Relaxed structures: P4/nmm HfSiS(001) on I4mm BaSrTi2O6(110) [perovskite (100)]

5 cells of HfSiS(001) on 2 of BaSrTi2O6(110), with [2-10] along [1-10]; the film is strained by +0.9% and +0.4% in the plane and −0.2% along its normal. The learned potential PET-MAD placed the film on the substrate, for up to three pairs of terminations. DFT then relaxed up to 6 Å on each side of the interface, with the rest of the substrate held and the rest of the film rigid, and the same atoms of each slab alone.

The interface (10 Ba, 20 Hf, 60 O, 20 S, 20 Si, 10 Sr and 20 Ti atoms), relaxed in r2SCAN+rVV10:
160
Lattice="5.5627 5.5914 0 -5.6204 5.5914 0 0 0 48" pbc="T T F"
O 1.283 1.476 6.549
O 1.266 4.208 6.537
O -1.569 7.025 6.542
O 4.023 7.025 6.542
O 1.254 7.067 6.549
O 1.237 9.799 6.537
O -1.562 4.243 6.555
O 4.03 4.243 6.555
Ti 0.057 2.826 6.653
Ti -2.761 5.622 6.655
Ti 2.831 5.622 6.655
Ti 0.028 8.417 6.653
Sr -2.791 2.828 8.376
Sr 2.8 2.828 8.376
Ba -0.007 0.033 8.456
O -0.091 2.837 8.512
O -2.889 5.633 8.514
Ba -0.036 5.625 8.456
O 2.703 5.633 8.514
O -0.119 8.428 8.512
O 1.296 1.448 10.497
Ti 0.034 2.813 10.506
O 1.292 4.233 10.495
O -1.503 4.255 10.485
O 4.089 4.255 10.485
Ti -2.775 5.611 10.506
Ti 2.817 5.611 10.506
O -1.517 7.027 10.479
O 1.267 7.039 10.497
O 4.075 7.027 10.479
Ti 0.005 8.404 10.506
O 1.263 9.824 10.495
Sr -0.007 0.007 12.451
Ba -2.834 2.819 12.451
Ba 2.758 2.819 12.451
O -0.063 2.852 12.451
O -2.881 5.64 12.451
Sr -0.036 5.598 12.451
O 2.711 5.64 12.451
O -0.092 8.443 12.451
O -1.458 1.45 14.428
O 1.331 1.457 14.423
Ti -0.013 2.794 14.423
O -4.268 4.246 14.418
O 1.324 4.246 14.418
O -1.479 4.253 14.423
O 4.112 4.253 14.423
Ti -2.823 5.59 14.423
Ti 2.768 5.59 14.423
O -1.487 7.042 14.428
O 1.302 7.048 14.423
Ti -0.042 8.386 14.423
Ba -0.024 0.024 16.395
Sr -2.817 2.803 16.395
O -0.071 2.844 16.395
Sr 2.774 2.803 16.395
O -2.874 5.647 16.395
Ba -0.053 5.615 16.395
O 2.718 5.647 16.395
O -0.099 8.436 16.395
O -1.458 1.45 18.362
O 1.331 1.457 18.367
Ti -0.013 2.794 18.367
O -4.268 4.246 18.372
O 1.324 4.246 18.372
O -1.479 4.253 18.367
O 4.112 4.253 18.367
Ti -2.823 5.59 18.367
Ti 2.768 5.59 18.367
O -1.487 7.042 18.362
O 1.302 7.048 18.367
Ti -0.042 8.386 18.367
Ba 2.754 2.822 20.309
O -0.055 2.861 20.31
O -2.886 5.638 20.31
Sr -0.043 5.603 20.321
O 2.717 5.631 20.31
Sr 5.546 5.603 20.322
O -0.091 8.44 20.31
Ba 2.725 8.412 20.307
O -1.432 1.433 22.29
O 1.341 1.445 22.324
O -1.462 4.248 22.307
O 1.345 4.233 22.34
O 4.131 4.234 22.33
O -1.475 7.023 22.311
O 1.314 7.022 22.305
O 1.302 9.822 22.316
Ti -0.038 2.807 22.362
Ti -2.842 5.601 22.359
Ti 2.749 5.609 22.364
Ti -0.058 8.398 22.361
Sr 2.768 2.798 24.013
Sr 2.736 8.4 24.031
O -0.103 2.851 24.239
O -2.883 5.639 24.239
O 2.756 5.688 24.241
O -0.083 8.396 24.24
Ba -0.056 5.614 24.277
Ba 5.536 5.612 24.277
S -2.846 2.844 27.33
S 0.534 1.704 27.358
S 1.594 5.062 27.359
S -1.723 6.216 27.359
S -0.663 9.575 27.36
Hf 2.745 2.843 28.381
Hf -0.611 3.959 28.363
Hf -3.972 5.086 28.363
Hf 3.844 6.194 28.362
Hf 0.481 7.32 28.363
Si -0.036 0.048 30.476
Si -1.167 2.282 30.474
Si 1.062 3.4 30.479
Si -2.293 4.52 30.474
Si 3.294 4.524 30.48
Si -0.065 5.639 30.477
Si -3.423 6.755 30.48
Si 2.164 6.759 30.473
Si -1.191 7.878 30.479
Si 1.038 8.997 30.474
Hf 0.515 1.725 32.624
Hf -2.846 2.844 32.624
Hf 1.616 5.08 32.624
Hf -1.745 6.198 32.624
Hf -0.644 9.553 32.624
S 2.745 2.843 33.507
S -0.615 3.962 33.507
S -3.976 5.08 33.507
S 3.846 6.198 33.507
S 0.486 7.316 33.507
S 0.514 1.725 35.433
S -2.846 2.844 35.433
S 1.616 5.08 35.433
S -1.745 6.198 35.433
S -0.644 9.553 35.433
Hf 2.746 2.844 36.317
Hf -0.615 3.962 36.317
Hf -3.976 5.08 36.317
Hf 3.847 6.199 36.317
Hf 0.486 7.317 36.317
Si -0.037 0.05 38.438
Si -1.167 2.286 38.439
Si 1.064 3.405 38.438
Si -2.296 4.523 38.438
Si 3.294 4.522 38.439
Si -0.066 5.641 38.439
Si -3.427 6.759 38.439
Si 2.165 6.76 38.438
Si -1.195 7.878 38.438
Si 1.035 8.995 38.439
Hf 0.514 1.727 40.552
Hf -2.846 2.845 40.552
Hf 1.615 5.082 40.552
Hf -1.745 6.2 40.552
Hf -0.645 9.555 40.552
S 2.745 2.845 41.522
S -0.616 3.964 41.522
S -3.977 5.082 41.522
S 3.846 6.2 41.522
S 0.485 7.318 41.522

The strained slab of P4/nmm HfSiS(001) alone (20 Hf, 20 S and 20 Si atoms), relaxed in r2SCAN+rVV10:
60
Lattice="5.5627 5.5914 0 -5.6204 5.5914 0 0 0 28" pbc="T T F"
S 0.515 1.725 6.895
S -2.846 2.844 6.895
S 1.616 5.08 6.895
S -1.745 6.198 6.895
S -0.644 9.553 6.895
Hf 2.746 2.844 7.89
Hf -0.615 3.962 7.89
Hf -3.976 5.08 7.89
Hf 3.847 6.199 7.89
Hf 0.486 7.317 7.89
Si -0.036 0.048 10.008
Si -1.165 2.284 10.009
Si 1.065 3.403 10.008
Si -2.296 4.521 10.008
Si 3.296 4.521 10.009
Si -0.064 5.639 10.009
Si -3.425 6.758 10.009
Si 2.166 6.757 10.008
Si -1.195 7.876 10.008
Si 1.037 8.994 10.009
Hf 0.515 1.725 12.154
Hf -2.846 2.843 12.154
Hf 1.616 5.08 12.154
Hf -1.745 6.198 12.154
Hf -0.644 9.553 12.154
S 2.746 2.843 13.037
S -0.615 3.961 13.037
S -3.976 5.08 13.037
S 3.847 6.198 13.037
S 0.486 7.316 13.037
S 0.515 1.725 14.963
S -2.846 2.843 14.963
S 1.616 5.08 14.963
S -1.745 6.198 14.963
S -0.644 9.553 14.963
Hf 2.746 2.843 15.847
Hf -0.615 3.962 15.847
Hf -3.975 5.08 15.847
Hf 3.847 6.198 15.847
Hf 0.486 7.316 15.847
Si -0.037 0.049 17.968
Si -1.167 2.285 17.969
Si 1.064 3.404 17.968
Si -2.296 4.523 17.968
Si 3.294 4.522 17.969
Si -0.066 5.64 17.969
Si -3.427 6.758 17.969
Si 2.165 6.759 17.968
Si -1.195 7.877 17.968
Si 1.035 8.995 17.969
Hf 0.514 1.727 20.082
Hf -2.846 2.845 20.082
Hf 1.615 5.082 20.082
Hf -1.745 6.2 20.082
Hf -0.644 9.555 20.082
S 2.745 2.845 21.051
S -0.616 3.963 21.051
S -3.977 5.082 21.051
S 3.846 6.2 21.051
S 0.485 7.318 21.051

The interface (10 Ba, 20 Hf, 60 O, 20 S, 20 Si, 10 Sr and 20 Ti atoms), relaxed in r2SCAN+rVV10:
160
Lattice="5.5627 5.5914 0 -5.6204 5.5914 0 0 0 48" pbc="T T F"
Ba -2.823 2.816 6.78
Ba 2.768 2.816 6.78
O -0.051 2.867 6.791
O -2.901 5.625 6.791
O 2.69 5.625 6.791
O -0.08 8.458 6.791
Sr 0 0.008 7.066
Sr -0.028 5.6 7.066
O 1.347 1.451 8.716
Ti -0.013 2.805 8.688
O -1.475 4.235 8.713
O 1.336 4.23 8.732
O 4.117 4.235 8.713
Ti -2.827 5.598 8.688
Ti 2.765 5.598 8.688
O -1.474 7.025 8.699
O 1.318 7.042 8.716
O 4.118 7.025 8.699
Ti -0.042 8.396 8.688
O 1.307 9.822 8.732
Ba -0.02 0.023 10.745
Sr -2.814 2.807 10.741
O -0.078 2.838 10.718
Sr 2.778 2.807 10.741
Ba -0.049 5.615 10.745
O -2.868 5.651 10.718
O 2.723 5.651 10.718
O -0.107 8.43 10.718
O -1.458 1.45 12.669
O 1.331 1.457 12.674
Ti -0.013 2.794 12.674
O -4.268 4.246 12.679
O 1.324 4.246 12.679
O -1.479 4.253 12.674
O 4.112 4.253 12.674
Ti -2.823 5.59 12.674
Ti 2.768 5.59 12.674
O -1.487 7.042 12.669
O 1.302 7.048 12.674
Ti -0.042 8.386 12.674
Sr -0.007 0.007 14.646
Ba -2.834 2.819 14.646
Ba 2.758 2.819 14.646
O -0.063 2.852 14.646
O -2.881 5.64 14.646
Sr -0.036 5.598 14.646
O 2.711 5.64 14.646
O -0.092 8.443 14.646
O -1.458 1.45 16.623
O 1.331 1.457 16.618
Ti -0.013 2.794 16.618
O -4.268 4.246 16.613
O 1.324 4.246 16.613
O -1.479 4.253 16.618
O 4.112 4.253 16.618
Ti -2.823 5.59 16.618
Ti 2.768 5.59 16.618
O -1.487 7.042 16.623
O 1.302 7.048 16.618
Ti -0.042 8.386 16.618
Ba -0.024 0.024 18.59
Sr -2.817 2.803 18.59
O -0.071 2.844 18.59
Sr 2.774 2.803 18.59
O -2.874 5.647 18.59
Ba -0.053 5.615 18.59
O 2.718 5.647 18.59
O -0.099 8.436 18.59
O -1.457 1.472 20.514
O 1.337 1.474 20.514
Ti -0.024 2.749 20.539
O 4.091 4.248 20.52
Ti -2.788 5.611 20.54
Ti 2.766 5.554 20.54
Ti 0.001 8.42 20.541
O 1.285 9.814 20.526
O -1.485 4.261 20.572
O 1.333 4.27 20.587
O -1.502 7.024 20.574
O 1.286 7.059 20.584
O -0.034 2.768 22.518
O -3 5.608 22.512
O 2.827 5.679 22.537
O -0.136 8.545 22.536
Ba -2.822 2.816 22.573
Ba 2.755 2.819 22.576
Sr -0.021 5.609 22.594
Sr 5.549 5.597 22.689
O -1.431 4.293 24.314
Ti 0.003 2.721 24.393
O 1.329 4.355 24.368
Ti -2.72 5.579 24.366
Ti 2.715 5.562 24.41
O -1.532 6.971 24.37
O 1.207 7.067 24.372
Ti -0.005 8.412 24.405
O 1.327 1.458 24.51
O -1.407 1.554 24.583
O 4.046 4.329 24.602
O 1.233 9.783 24.572
S 2.297 6.652 27.138
S -1.001 7.899 27.14
S 1.085 3.352 27.154
S -2.232 4.593 27.154
S -5.549 5.635 27.201
Hf -1.067 2.24 28.131
Hf 3.429 4.503 28.122
Hf 0.04 5.625 28.128
Hf -3.351 6.75 28.138
Hf 1.145 9.013 28.129
Si -2.743 2.83 30.242
Si -0.519 3.95 30.246
Si 1.719 5.06 30.244
Si -1.639 6.193 30.246
Si 0.596 7.304 30.244
Si -2.77 8.424 30.243
Si 0.611 1.715 30.258
Si -3.87 5.074 30.258
Si 3.947 6.178 30.255
Si -0.534 9.538 30.254
Hf 1.169 3.39 32.395
Hf -2.192 4.508 32.395
Hf -5.553 5.627 32.395
Hf 2.27 6.745 32.395
Hf -1.091 7.863 32.395
S -1.062 2.271 33.277
S 3.399 4.508 33.277
S 0.039 5.626 33.277
S -3.322 6.744 33.277
S 1.14 8.981 33.277
S 1.168 3.39 35.203
S -2.192 4.508 35.203
S -5.553 5.626 35.203
S 2.269 6.745 35.203
S -1.091 7.863 35.203
Hf -1.062 2.272 36.087
Hf 3.4 4.508 36.087
Hf 0.039 5.627 36.087
Hf -3.322 6.745 36.087
Hf 1.14 8.982 36.087
Si 0.617 1.714 38.209
Si -2.744 2.833 38.209
Si -0.514 3.95 38.209
Si -3.874 5.069 38.209
Si 1.718 5.069 38.209
Si -1.643 6.188 38.209
Si 3.948 6.187 38.209
Si 0.587 7.305 38.209
Si -2.773 8.423 38.209
Si -0.542 9.542 38.209
Hf 1.168 3.392 40.322
Hf -2.193 4.51 40.322
Hf -5.553 5.628 40.322
Hf 2.269 6.747 40.322
Hf -1.092 7.865 40.322
S -1.063 2.273 41.292
S 3.398 4.51 41.292
S 0.038 5.628 41.292
S -3.323 6.747 41.292
S 1.139 8.983 41.292
